Relaxed structures from a DFT study of Cu on N's site in free-standing monolayer h-BN

They can include metastable forms and reference structures, such as a clean host or a free molecule. Learned potentials proposed many of the starting structures, and made any amorphous part.

A slab (B81CuN80, charge +1, net moment 1 μB), relaxed in HSE06:
162
Lattice="22.4557 0 0 -11.2278 19.4472 0 0 0 16" pbc="T T F"
Cu 0.005 1.436 7.132
B 1.29 2.184 8.608
B 21.165 2.185 8.59
B 11.228 19.401 8.621
N 2.48 1.432 8.71
N 19.975 1.433 8.694
B 18.704 2.166 8.746
N -1.233 3.592 8.695
N 1.233 3.591 8.71
B 0 4.34 8.73
B 19.952 4.327 8.746
N -9.981 18.745 8.718
N 9.982 18.746 8.717
B -8.716 19.437 8.741
B 8.716 19.438 8.733
B 4.997 0 8.799
B 7.488 0.001 8.817
B 9.981 0.001 8.817
B 12.475 0.001 8.814
B 14.968 0.001 8.81
B 17.458 0 8.791
N 4.984 1.441 8.798
N 7.482 1.442 8.824
N 9.979 1.442 8.824
N 12.476 1.442 8.818
N 14.973 1.442 8.809
N 17.472 1.441 8.782
B 3.752 2.166 8.766
B 6.241 2.163 8.819
B 8.734 2.163 8.83
B 11.228 2.162 8.825
B 13.721 2.163 8.816
B 16.214 2.163 8.798
N 3.737 3.598 8.779
N 6.235 3.601 8.828
N 8.732 3.602 8.841
N 11.228 3.602 8.834
N 13.724 3.602 8.821
N 16.22 3.601 8.799
N 18.718 3.598 8.753
B 2.503 4.326 8.768
B 4.996 4.325 8.816
B 7.488 4.324 8.842
B 9.981 4.323 8.844
B 12.474 4.323 8.832
B 14.967 4.324 8.814
B 17.46 4.325 8.785
N -2.492 5.756 8.78
N 0 5.76 8.778
N 2.492 5.755 8.802
N 4.988 5.76 8.834
N 12.475 5.763 8.839
N 14.971 5.762 8.82
N 17.467 5.76 8.798
B -1.251 6.488 8.788
B 1.25 6.488 8.8
B 3.746 6.484 8.826
B 13.721 6.484 8.833
B 16.215 6.484 8.813
B 18.709 6.484 8.796
N -3.742 7.92 8.807
N -1.248 7.92 8.804
N 1.248 7.92 8.815
N 3.742 7.919 8.837
N 13.723 7.923 8.839
N 16.218 7.922 8.82
B -4.993 8.643 8.815
B -2.498 8.645 8.808
B 0 8.645 8.812
B 2.497 8.645 8.828
B 4.992 8.643 8.849
B 14.969 8.643 8.831
N -4.991 10.082 8.817
N -2.496 10.082 8.811
N 0 10.081 8.816
N 2.496 10.082 8.829
N 4.991 10.082 8.849
N 14.97 10.084 8.834
B -6.239 10.803 8.825
B -3.744 10.804 8.813
B -1.248 10.804 8.812
B 1.248 10.804 8.822
B 3.744 10.804 8.838
B 13.722 10.803 8.845
N -6.239 12.245 8.825
N -3.744 12.244 8.812
N -1.248 12.243 8.811
N 1.248 12.243 8.82
N 3.744 12.244 8.834
N 13.722 12.245 8.843
B -7.486 12.963 8.832
B -4.991 12.964 8.817
B -2.496 12.964 8.809
B 0 12.965 8.813
B 2.496 12.964 8.825
B 4.991 12.964 8.839
B 12.475 12.962 8.846
N -7.488 14.408 8.827
N -4.992 14.406 8.815
N -2.496 14.405 8.808
N 0 14.405 8.81
N 2.496 14.405 8.821
N 4.992 14.406 8.831
N 7.488 14.408 8.841
N 9.982 14.408 8.839
N 12.474 14.408 8.832
B -6.237 15.123 8.819
B -3.743 15.125 8.811
B -1.247 15.126 8.808
B 1.248 15.126 8.814
B 3.743 15.125 8.823
B 6.237 15.123 8.831
B 8.733 15.122 8.832
B 11.228 15.12 8.822
B 13.722 15.122 8.822
N -8.737 16.572 8.803
N -6.24 16.567 8.813
N -3.744 16.567 8.811
N -1.248 16.567 8.808
N 1.248 16.567 8.811
N 3.745 16.567 8.818
N 6.24 16.567 8.819
N 8.737 16.573 8.807
N 11.228 16.573 8.786
B -7.481 17.281 8.802
B -4.988 17.285 8.812
B -2.494 17.287 8.811
B 0 17.287 8.81
B 2.494 17.287 8.814
B 4.988 17.285 8.815
B 7.482 17.281 8.804
B 9.981 17.278 8.774
B 12.475 17.277 8.773
N -7.486 18.728 8.786
N -4.992 18.729 8.811
N -2.496 18.728 8.815
N 0 18.728 8.812
N 2.496 18.728 8.812
N 4.992 18.729 8.807
N 7.486 18.728 8.781
N 7.484 5.762 8.854
N 9.98 5.762 8.854
B 6.241 6.484 8.851
B 8.734 6.483 8.86
B 11.228 6.483 8.852
N 6.238 7.922 8.859
N 8.733 7.923 8.867
N 11.228 7.923 8.859
B 7.487 8.643 8.866
B 9.981 8.643 8.866
B 12.475 8.643 8.852
N 7.486 10.084 8.867
N 9.981 10.084 8.868
N 12.475 10.084 8.855
B 6.239 10.803 8.856
B 8.734 10.803 8.867
B 11.228 10.802 8.862
N 6.239 12.245 8.85
N 8.734 12.246 8.862
N 11.228 12.246 8.857
B 7.486 12.963 8.853
B 9.981 12.962 8.855

A slab (B81CuN80), relaxed in HSE06:
162
Lattice="22.4557 0 0 -11.2278 19.4472 0 0 0 16" pbc="T T F"
N 7.469 5.755 6.949
B 6.216 6.468 6.943
B 8.717 6.481 6.944
N 3.724 7.888 6.939
N 6.223 7.911 6.928
N 8.72 7.924 6.931
B 2.483 8.616 6.945
B 4.973 8.624 6.927
B 7.472 8.642 6.925
B 9.968 8.65 6.936
N 2.494 10.064 6.932
N 4.986 10.072 6.919
N 7.48 10.087 6.919
N 9.973 10.094 6.932
B 1.25 10.789 6.942
B 3.741 10.794 6.922
B 6.233 10.807 6.918
B 8.727 10.816 6.926
B 11.221 10.818 6.945
N 1.256 12.233 6.935
N 3.75 12.24 6.921
N 6.245 12.254 6.92
N 8.736 12.263 6.93
B 0.01 12.955 6.948
B 2.504 12.96 6.929
B 4.998 12.972 6.923
B 7.493 12.989 6.929
B 9.982 12.991 6.945
N 2.509 14.404 6.936
N 5.007 14.417 6.933
N 7.507 14.439 6.941
B 1.261 15.122 6.947
B 3.757 15.131 6.943
B 6.255 15.15 6.947
B 12.484 0.001 6.991
B 14.98 0.007 7.033
B 0.128 0.177 7.047
N 7.487 1.434 7.007
N 9.981 1.439 6.986
N 12.475 1.443 7
B 1.158 1.962 7.046
B 6.235 2.149 7.016
B 8.731 2.158 6.989
B 11.226 2.162 6.989
B 13.719 2.166 7.031
N 1.162 3.463 7.04
N 3.71 3.565 7.005
N 6.22 3.589 6.99
N 8.722 3.599 6.975
N 11.219 3.604 6.983
N 13.713 3.607 7.034
B 2.428 4.231 7.002
B 4.962 4.297 6.982
B 7.469 4.314 6.97
B 9.969 4.322 6.97
B 12.465 4.327 7.001
N 2.456 5.692 6.983
N 4.966 5.737 6.955
N 9.967 5.764 6.956
N 12.463 5.768 6.99
B 1.224 6.438 7.007
B 3.707 6.436 6.957
B 11.215 6.488 6.963
B 13.71 6.49 7.011
N -1.252 7.903 7.043
N 1.237 7.888 6.973
N 11.216 7.93 6.951
N 13.711 7.931 6.99
N 16.208 7.929 7.035
B -2.497 8.631 7.033
B -0.004 8.621 6.992
B 14.961 8.65 7.001
B 17.459 8.644 7.031
B 12.464 8.652 6.964
N -4.992 10.083 7.001
N -2.493 10.073 6.995
N 0.002 10.065 6.965
N 12.467 10.094 6.957
N 14.964 10.09 6.985
B -6.24 10.805 6.99
B -3.74 10.796 6.992
B -1.243 10.79 6.973
B 13.717 10.813 6.971
N -6.236 12.245 6.988
N -3.735 12.236 6.981
N -1.239 12.233 6.961
N 11.225 12.262 6.951
N 13.72 12.255 6.977
B -7.483 12.968 6.991
B -4.983 12.957 6.989
B -2.485 12.955 6.972
B 12.474 12.982 6.972
N -7.479 14.407 7.009
N -4.978 14.397 7
N -2.482 14.396 6.975
N 0.013 14.398 6.95
N 9.99 14.439 6.958
N 12.477 14.426 6.992
B -8.724 15.134 7.018
B -6.224 15.116 7.017
B -3.728 15.116 6.994
B -1.234 15.118 6.966
B 8.755 15.179 6.959
B 11.235 15.163 6.984
N -6.217 16.553 7.039
N -3.725 16.556 7.006
N -1.233 16.559 6.975
N 1.262 16.564 6.96
N 3.76 16.574 6.966
N 6.263 16.593 6.975
N 8.774 16.635 6.985
N 11.243 16.613 7.007
B -4.971 17.275 7.029
B -2.479 17.279 6.993
B 0.014 17.283 6.971
B 2.509 17.289 6.973
B 5.008 17.301 6.994
B 7.512 17.329 7.01
B 10.025 17.39 7.004
N -4.968 18.715 7.038
N -2.481 18.721 6.998
N 0.011 18.725 6.98
N 2.506 18.731 6.995
N 5.005 18.741 7.044
N 10.057 18.87 7.042
B -3.727 19.44 7.015
B -1.237 19.444 6.988
B 17.48 0.018 7.114
N 2.495 1.397 7.093
N 4.991 1.425 7.051
N 14.968 1.448 7.06
B 3.732 2.133 7.055
B 16.21 2.171 7.127
N 16.203 3.611 7.145
B 14.957 4.33 7.078
N -0.019 5.716 7.096
N 14.956 5.77 7.059
N 17.449 5.771 7.145
B -1.256 6.46 7.112
B 16.204 6.49 7.078
B 18.7 6.484 7.127
N -3.75 7.921 7.059
N -8.718 16.573 7.052
B -9.961 17.31 7.056
B -7.461 17.271 7.059
N -9.943 18.749 7.094
N -7.447 18.705 7.076
N 7.516 18.766 7.098
B -8.681 19.417 7.084
B -6.212 19.434 7.058
B 19.991 0.057 7.211
N 17.459 1.456 7.179
B -0.035 4.266 7.209
B 17.446 4.333 7.21
N -2.512 5.76 7.178
B 18.692 2.179 7.331
N 18.686 3.617 7.337
B 19.934 4.331 7.331
N 19.936 1.464 7.493
N -1.28 3.611 7.492
B 21.084 2.232 7.891
Cu -0.008 1.446 9.082

A slab (B81CuN80, charge -1, net moment 1 μB), relaxed in r2SCAN+rVV10:
162
Lattice="22.4948 0 0 -11.2474 19.4811 0 0 0 16" pbc="T T F"
Cu -0.088 1.393 6.882
B 1.409 2.257 7.809
N 2.557 1.487 8.285
N 1.316 3.635 8.286
B 2.465 0.067 8.488
B 3.778 2.187 8.515
N 3.793 3.633 8.544
B 0.041 4.266 8.489
B 2.533 4.342 8.516
B 22.328 0.186 8.59
B 21.324 1.927 8.59
N -1.171 3.475 8.601
N 0.022 5.731 8.628
N -7.523 18.799 8.627
N -10.073 18.893 8.601
B 4.983 0.021 8.686
N 5.018 1.461 8.686
B -2.424 4.227 8.697
B 5.022 4.342 8.713
N -2.461 5.704 8.693
N 2.524 5.78 8.688
B -3.71 6.443 8.738
B -1.224 6.446 8.684
B 1.26 6.47 8.688
N -3.731 7.903 8.736
N -1.238 7.905 8.73
B -2.486 8.63 8.74
N -7.518 14.463 8.738
B -8.772 15.211 8.74
B -6.266 15.178 8.74
N -6.27 16.621 8.729
N -8.788 16.662 8.695
B -10.048 17.432 8.699
B -7.527 17.362 8.684
B 7.488 0.006 8.843
B 6.259 2.175 8.782
N 6.271 3.62 8.797
N 18.777 3.568 8.802
B 17.533 4.297 8.84
N 17.52 5.745 8.792
N 5.021 5.786 8.798
B 3.763 6.497 8.785
B 16.273 6.476 8.826
N 1.256 7.921 8.771
N 16.261 7.925 8.797
B -4.979 8.637 8.759
B 0.004 8.635 8.771
B 2.5 8.646 8.846
B 15.013 8.656 8.825
N -4.994 10.09 8.753
N -2.498 10.083 8.762
N -0.002 10.085 8.821
N 15.003 10.105 8.8
B -6.243 10.826 8.767
B -3.746 10.813 8.759
B -1.252 10.808 8.806
B 13.753 10.838 8.826
N -6.255 12.276 8.754
N -3.756 12.262 8.772
N -1.258 12.256 8.84
N 13.744 12.285 8.799
B -7.506 13.014 8.761
B -5.006 12.995 8.759
B -2.508 12.983 8.815
B 12.495 13.019 8.829
N -5.014 14.441 8.762
N -2.512 14.428 8.84
N 12.486 14.465 8.795
B -3.763 15.158 8.805
B 11.238 15.199 8.844
N -3.764 16.601 8.819
N 11.229 16.641 8.805
B -5.017 17.331 8.77
N -5.009 18.772 8.769
N 7.506 1.45 8.859
N 19.977 1.39 8.873
B 18.762 2.127 8.901
B 8.752 2.169 8.923
N 8.762 3.613 8.935
N 16.264 3.594 8.929
B 7.513 4.337 8.885
B 15.018 4.319 8.938
N 7.516 5.782 8.913
N 15.015 5.765 8.891
B 6.263 6.502 8.886
B 13.767 6.492 8.91
N 3.759 7.94 8.863
N 6.261 7.946 8.938
N 11.262 7.945 8.948
N 13.761 7.938 8.88
B 5.005 8.66 8.927
B 12.512 8.667 8.904
N 2.497 10.092 8.905
N 12.506 10.113 8.881
B 1.244 10.809 8.885
B 11.256 10.841 8.913
N 1.239 12.255 8.931
N 11.25 12.285 8.894
B -0.011 12.977 8.904
B 10 13.011 8.942
N -0.015 14.422 8.94
N 9.995 14.453 8.934
B -1.264 15.148 8.903
N -1.264 16.592 8.929
B -2.514 17.318 8.882
B 9.973 17.349 8.903
N -2.509 18.761 8.901
N 9.942 18.77 8.873
B 9.989 0 8.961
N 10 1.444 8.971
N 12.496 1.44 9.034
N 14.992 1.435 9.05
N 17.489 1.424 9.014
B 16.253 2.15 9.001
B 11.25 2.165 9.002
B 13.75 2.16 9.027
N 11.258 3.61 8.994
N 13.759 3.604 8.989
B 10.01 4.334 8.969
B 12.512 4.329 8.982
N 10.013 5.779 8.97
N 12.513 5.774 8.957
B 8.762 6.502 8.954
B 11.263 6.499 8.961
N 8.762 7.947 8.971
B 7.508 8.667 8.972
B 10.011 8.669 8.962
N 5.001 10.102 8.976
N 7.506 10.11 8.998
N 10.008 10.114 8.96
B 3.745 10.815 8.965
B 6.25 10.825 9.007
B 8.755 10.835 8.987
N 3.74 12.257 9.011
N 6.245 12.266 9.039
N 8.751 12.278 8.995
B 2.488 12.976 8.994
B 4.99 12.98 9.047
B 7.496 12.993 9.032
N 2.483 14.419 9.034
B 1.234 15.143 9.004
B 8.739 15.165 9.005
N 1.232 16.586 9.032
N 8.729 16.598 9.018
B -0.015 17.312 8.991
N -0.012 18.756 9.006
B 8.694 19.45 8.964
B 1.239 19.477 9.043
N 4.983 14.419 9.084
N 7.489 14.431 9.055
B 3.733 15.141 9.078
B 6.234 15.143 9.09
N 3.727 16.582 9.104
N 6.223 16.578 9.115
B 2.482 17.308 9.076
B 4.979 17.305 9.118
B 7.473 17.303 9.077
N 4.972 18.745 9.113
N 7.452 18.732 9.078
N 2.482 18.751 9.08
B 3.734 19.473 9.086
B 6.224 19.466 9.075

A slab (B81CuN80, charge -1, net moment 1 μB), relaxed in HSE06:
162
Lattice="22.4557 0 0 -11.2278 19.4472 0 0 0 16" pbc="T T F"
Cu -0.073 1.401 6.889
B 1.415 2.257 7.886
N 2.553 1.488 8.371
N 1.318 3.627 8.371
B 2.457 0.072 8.586
B 3.772 2.185 8.603
N 3.788 3.628 8.626
B 0.043 4.252 8.584
B 2.531 4.335 8.601
B 22.28 0.212 8.698
B 21.303 1.903 8.697
N -1.161 3.456 8.697
N 0.024 5.716 8.729
N -7.514 18.771 8.732
N -10.063 18.875 8.699
B 4.972 0.023 8.783
N 5.009 1.46 8.774
B 6.249 2.173 8.848
N 6.263 3.615 8.848
B -2.412 4.211 8.786
B 5.016 4.336 8.775
N -2.452 5.688 8.792
N 2.521 5.769 8.77
N 5.014 5.777 8.846
B -3.699 6.428 8.829
B -1.22 6.43 8.788
B 1.258 6.456 8.779
B 3.759 6.486 8.845
N -3.721 7.886 8.838
N -1.235 7.887 8.838
B -2.48 8.612 8.85
N -7.507 14.442 8.838
B -8.758 15.191 8.829
N -8.776 16.64 8.793
N -6.262 16.595 8.841
B -7.517 17.337 8.791
B -10.034 17.414 8.788
B 7.475 0.008 8.912
N 7.494 1.448 8.913
N 19.943 1.383 8.941
B 8.739 2.166 8.949
N 8.749 3.609 8.945
N 18.748 3.559 8.871
B 7.503 4.331 8.907
B 17.506 4.287 8.895
N 17.493 5.734 8.86
N 7.506 5.774 8.921
N 12.493 5.765 8.945
N 14.991 5.754 8.914
B 6.255 6.493 8.906
B 8.75 6.492 8.943
B 11.246 6.489 8.944
B 13.745 6.481 8.919
B 16.247 6.463 8.878
N 1.254 7.905 8.857
N 3.754 7.927 8.91
N 6.252 7.934 8.944
N 11.244 7.932 8.933
N 13.739 7.925 8.899
N 16.236 7.91 8.863
B -4.968 8.621 8.851
B 0.004 8.618 8.868
B 2.496 8.63 8.908
B 4.998 8.646 8.947
B 14.989 8.642 8.875
B 9.995 8.656 8.945
B 12.492 8.653 8.911
N -4.984 10.072 8.856
N -2.493 10.063 8.875
N -0.002 10.066 8.912
N 9.991 10.098 8.946
N 12.485 10.097 8.899
N 14.978 10.088 8.865
B -6.231 10.808 8.858
B -3.739 10.793 8.871
B -1.25 10.787 8.908
B 11.237 10.824 8.92
B 13.731 10.821 8.875
N -3.75 12.24 8.886
N -1.257 12.233 8.936
N -6.245 12.256 8.856
N 11.231 12.266 8.914
N 13.721 12.266 8.863
B -7.493 12.995 8.851
B -4.998 12.973 8.871
B -2.504 12.959 8.92
B 12.474 13 8.878
N -5.007 14.417 8.876
N -2.51 14.403 8.937
N 12.464 14.443 8.86
B -3.758 15.132 8.909
B -6.257 15.154 8.851
B 11.219 15.178 8.896
N -3.76 16.573 8.915
N 11.209 16.617 8.873
B -5.01 17.303 8.871
N -5.003 18.741 8.861
N 9.922 18.741 8.942
B 9.971 0 8.99
N 9.984 1.442 8.984
N 12.474 1.438 9.023
N 14.966 1.431 9.045
N 17.458 1.419 9.041
B 16.225 2.144 9.015
B 18.731 2.119 8.955
B 11.232 2.161 8.996
B 13.727 2.155 9.017
N 11.241 3.604 8.979
N 13.736 3.598 8.981
N 16.237 3.586 8.956
B 9.995 4.327 8.96
B 12.492 4.322 8.968
B 14.994 4.31 8.95
N 9.998 5.77 8.952
N 8.749 7.935 8.952
B 7.498 8.653 8.96
N 2.492 10.074 8.955
N 4.993 10.086 8.983
N 7.494 10.094 8.98
B 1.242 10.789 8.952
B 3.739 10.796 8.988
B 6.24 10.807 8.997
B 8.741 10.818 8.971
N 1.236 12.232 8.987
N 3.733 12.236 9.023
N 6.235 12.245 9.025
N 8.736 12.258 8.984
B -0.012 12.953 8.976
B 2.483 12.953 9.022
B 4.981 12.957 9.042
B 7.483 12.971 9.02
B 9.982 12.991 8.952
N -0.016 14.396 9.001
N 7.475 14.406 9.048
N 9.977 14.43 8.957
B -1.263 15.121 8.977
B 1.231 15.116 9.036
B 8.722 15.14 9.017
N -1.264 16.563 8.989
N 8.711 16.57 9.043
B -2.511 17.289 8.955
B -0.016 17.282 9.023
B 9.953 17.323 8.957
N -2.505 18.729 8.958
N -0.013 18.723 9.024
B 1.236 19.443 9.041
B 8.674 19.413 9.021
N 2.477 14.393 9.051
N 4.973 14.393 9.074
B 3.725 15.114 9.077
B 6.221 15.116 9.08
N 6.208 16.547 9.111
N 1.228 16.557 9.051
N 3.718 16.552 9.098
B 2.476 17.277 9.077
B 4.967 17.273 9.111
B 7.456 17.271 9.092
N 2.476 18.718 9.073
N 4.959 18.711 9.109
N 7.432 18.696 9.105
B 3.726 19.438 9.078
B 6.21 19.43 9.091

A slab (B81CuN80, charge -2), relaxed in r2SCAN+rVV10:
162
Lattice="22.4948 0 0 -11.2474 19.4811 0 0 0 16" pbc="T T F"
Cu -0.08 1.397 6.947
B 1.404 2.253 7.885
N 2.549 1.48 8.334
N 1.307 3.632 8.333
B 3.778 2.186 8.539
B 2.533 4.343 8.537
B 2.468 0.063 8.565
N 3.789 3.63 8.552
B 0.039 4.271 8.564
B 4.985 0.02 8.728
B 22.344 0.178 8.692
N 5.015 1.46 8.704
B 21.325 1.945 8.692
N -1.169 3.477 8.699
B 5.023 4.343 8.699
N 0.021 5.73 8.695
N 2.523 5.778 8.701
B 1.26 6.472 8.725
N -7.524 18.799 8.697
N -10.07 18.894 8.7
N 7.506 1.45 8.848
B 6.26 2.176 8.776
N 6.27 3.62 8.773
B -2.428 4.234 8.779
B 7.515 4.338 8.843
N -2.461 5.705 8.78
N 17.52 5.747 8.85
N 5.02 5.785 8.772
B -3.712 6.446 8.816
B -1.225 6.448 8.763
B 3.765 6.498 8.774
B 6.265 6.503 8.841
N -3.73 7.903 8.821
N -1.238 7.904 8.806
N 1.256 7.92 8.802
N 3.759 7.939 8.844
B -4.98 8.639 8.835
B -2.486 8.631 8.822
B 0.004 8.636 8.822
B 2.502 8.648 8.847
N -4.994 10.091 8.836
N -2.498 10.083 8.841
B -6.243 10.826 8.841
B -3.746 10.813 8.841
N -6.255 12.276 8.836
B -7.506 13.013 8.835
B -5.006 12.994 8.842
N -5.014 14.441 8.842
N -7.518 14.463 8.821
N 12.487 14.464 8.849
B -8.771 15.208 8.816
B -6.265 15.177 8.823
N -6.271 16.621 8.808
N -8.787 16.662 8.781
B -5.016 17.331 8.825
B -10.045 17.425 8.779
B -7.525 17.36 8.765
N -5.01 18.773 8.805
B 7.49 0.007 8.851
B 9.99 0.001 8.937
N 10 1.445 8.933
N 19.979 1.392 8.885
B 18.757 2.13 8.911
B 8.754 2.17 8.891
N 8.762 3.614 8.889
N 11.258 3.61 8.941
N 16.263 3.595 8.93
N 18.777 3.57 8.852
B 10.011 4.335 8.916
B 12.511 4.33 8.941
B 15.016 4.32 8.929
B 17.529 4.301 8.877
N 7.516 5.782 8.861
N 10.013 5.779 8.912
N 12.512 5.775 8.922
N 15.014 5.765 8.899
B 8.764 6.503 8.896
B 11.263 6.5 8.916
B 13.765 6.493 8.903
B 16.271 6.478 8.867
N 6.261 7.946 8.886
N 8.762 7.947 8.91
N 11.261 7.945 8.909
N 13.761 7.939 8.887
N 16.262 7.926 8.852
B 5.007 8.661 8.887
B 7.51 8.667 8.913
B 10.011 8.669 8.914
B 12.511 8.666 8.895
B 15.012 8.657 8.864
N -0.002 10.085 8.863
N 2.497 10.092 8.897
N 5.002 10.102 8.929
N 7.506 10.109 8.938
N 10.007 10.113 8.92
N 12.506 10.112 8.886
N 15.003 10.105 8.853
B -1.252 10.808 8.863
B 1.245 10.81 8.897
B 3.746 10.816 8.933
B 6.251 10.825 8.95
B 8.755 10.834 8.937
B 11.256 10.839 8.901
B 13.754 10.837 8.863
N -3.756 12.262 8.851
N -1.258 12.255 8.888
N 1.24 12.255 8.932
N 11.251 12.284 8.897
N 13.745 12.285 8.852
B -2.508 12.983 8.876
B -0.01 12.978 8.922
B 10 13.008 8.926
B 12.496 13.016 8.866
N -2.513 14.428 8.889
N -0.014 14.422 8.946
N 9.995 14.451 8.928
B -1.263 15.148 8.924
B -3.763 15.157 8.865
B 11.239 15.194 8.875
N -3.764 16.601 8.865
N -1.264 16.592 8.935
N 11.231 16.64 8.851
B -2.513 17.319 8.901
B 9.973 17.343 8.91
N -2.508 18.762 8.901
N 9.946 18.771 8.884
N 12.496 1.441 8.984
N 14.992 1.435 9.004
N 17.489 1.424 8.985
B 11.251 2.166 8.954
B 13.749 2.16 8.982
B 16.25 2.151 8.975
N 13.758 3.605 8.955
N 3.741 12.258 8.97
N 6.246 12.266 8.979
N 8.751 12.277 8.951
B 2.489 12.977 8.968
B 4.991 12.98 8.992
B 7.496 12.991 8.979
N 2.484 14.42 8.997
N 4.984 14.42 9.023
N 7.489 14.43 9.001
B 1.235 15.143 8.983
B 3.733 15.141 9.024
B 6.233 15.142 9.028
B 8.738 15.162 8.973
N 1.233 16.587 8.999
N 3.728 16.583 9.044
N 6.223 16.579 9.049
N 8.728 16.598 8.984
B -0.014 17.312 8.971
B 2.482 17.308 9.025
B 7.471 17.301 9.023
N 7.452 18.733 9.027
N -0.011 18.756 8.974
N 2.483 18.752 9.025
B 8.691 19.448 8.951
B 1.239 19.478 8.996
B 3.733 19.473 9.03
B 6.221 19.465 9.025
B 4.977 17.304 9.053
N 4.972 18.745 9.05

A slab (B81CuN80, charge -2, net moment 2 μB), relaxed in r2SCAN+rVV10:
162
Lattice="22.4948 0 0 -11.2474 19.4811 0 0 0 16" pbc="T T F"
N 4.983 14.419 6.946
B 3.733 15.141 6.946
B 6.233 15.143 6.939
N 3.727 16.582 6.92
N 6.222 16.578 6.908
B 2.482 17.308 6.946
B 4.978 17.304 6.905
B 7.472 17.302 6.936
N 4.971 18.745 6.908
N 7.451 18.732 6.928
N 2.482 18.751 6.946
B 3.734 19.472 6.939
B 6.223 19.466 6.936
N 12.496 1.44 7.002
N 14.992 1.435 6.975
N 17.488 1.424 6.991
B 16.252 2.15 7.013
B 11.251 2.165 7.036
B 13.75 2.16 7.006
N 13.759 3.604 7.045
B 6.251 10.825 7.035
N 3.74 12.257 7.013
N 6.245 12.266 7.001
N 8.751 12.278 7.045
B 2.488 12.977 7.018
B 4.99 12.98 6.985
B 7.496 12.992 7.006
N 2.483 14.419 6.982
N 7.489 14.43 6.975
B 1.234 15.143 7.004
B 8.738 15.164 7.014
N 1.232 16.586 6.982
N 8.728 16.598 6.991
B -0.015 17.312 7.019
N -0.012 18.756 7.013
B 8.693 19.449 7.03
B 1.239 19.477 6.985
B 9.989 0 7.055
N 7.506 1.45 7.146
N 10 1.444 7.057
N 19.976 1.39 7.114
B 18.761 2.127 7.091
B 8.753 2.169 7.1
N 8.763 3.614 7.099
N 11.259 3.61 7.052
N 16.263 3.594 7.08
B 7.514 4.338 7.143
B 10.011 4.334 7.077
B 12.512 4.329 7.06
B 15.017 4.319 7.083
N 7.516 5.782 7.125
N 10.014 5.779 7.084
N 12.513 5.774 7.087
N 15.015 5.765 7.125
B 6.264 6.503 7.143
B 8.763 6.502 7.096
B 11.264 6.499 7.089
B 13.766 6.492 7.118
N 3.759 7.94 7.146
N 6.261 7.946 7.099
N 8.762 7.947 7.083
N 11.262 7.945 7.101
N 13.761 7.938 7.142
B 5.006 8.66 7.099
B 7.509 8.667 7.077
B 10.011 8.669 7.089
B 12.512 8.666 7.128
N 2.497 10.092 7.098
N 5.001 10.103 7.057
N 7.506 10.11 7.052
N 10.007 10.114 7.087
N 12.506 10.113 7.142
B 1.244 10.809 7.106
B 3.745 10.815 7.055
B 8.755 10.835 7.06
B 11.256 10.84 7.118
N -1.258 12.255 7.132
N 1.24 12.255 7.065
N 11.25 12.285 7.125
B -0.011 12.977 7.083
B 9.999 13.011 7.083
N -2.513 14.428 7.132
N -0.015 14.422 7.053
N 9.994 14.452 7.08
B -1.264 15.148 7.083
N -1.264 16.592 7.065
B -2.514 17.318 7.106
B 9.973 17.348 7.092
N -2.508 18.762 7.098
N 9.942 18.77 7.116
B 7.489 0.007 7.151
B 6.259 2.175 7.216
N 6.271 3.62 7.212
N 18.776 3.569 7.182
B 17.532 4.298 7.153
N 17.52 5.746 7.193
N 5.021 5.786 7.212
B -3.71 6.444 7.234
B 3.764 6.497 7.216
B 16.272 6.476 7.171
N -3.73 7.903 7.229
N -1.238 7.905 7.233
N 1.255 7.921 7.208
N 16.262 7.925 7.191
B -4.979 8.638 7.212
B -2.486 8.63 7.221
B 0.004 8.635 7.2
B 2.501 8.647 7.151
B 15.013 8.657 7.175
N -4.994 10.091 7.211
N -2.498 10.083 7.197
N -0.002 10.085 7.155
N 15.003 10.105 7.19
B -6.243 10.826 7.206
B -3.746 10.813 7.201
B -1.252 10.808 7.162
B 13.754 10.837 7.175
N -6.255 12.276 7.211
N -3.756 12.262 7.187
N 13.744 12.285 7.191
B -7.506 13.014 7.212
B -5.006 12.995 7.201
B -2.508 12.982 7.151
B 12.495 13.019 7.171
N -5.014 14.441 7.197
N -7.518 14.464 7.229
N 12.487 14.464 7.194
B -8.772 15.211 7.234
B -6.266 15.178 7.221
B -3.763 15.158 7.162
B 11.238 15.199 7.153
N -6.271 16.621 7.233
N -3.764 16.601 7.154
N 11.229 16.641 7.183
B -5.017 17.331 7.2
N -5.01 18.772 7.208
B 4.983 0.021 7.288
N 5.017 1.46 7.296
B -2.425 4.229 7.276
B 5.022 4.342 7.288
N -2.461 5.705 7.273
N 0.022 5.73 7.339
N 2.524 5.779 7.296
B -1.224 6.446 7.281
B 1.26 6.47 7.288
N -8.787 16.662 7.274
B -10.048 17.431 7.277
B -7.527 17.362 7.281
N -7.524 18.799 7.339
B 22.33 0.185 7.389
B 21.322 1.929 7.39
N -1.172 3.476 7.37
N 3.792 3.632 7.441
N -10.073 18.893 7.371
B 2.465 0.066 7.48
B 3.777 2.187 7.463
B 0.04 4.266 7.48
B 2.532 4.342 7.463
N 2.555 1.486 7.685
N 1.315 3.634 7.686
B 1.407 2.255 8.161
Cu -0.087 1.393 9.095
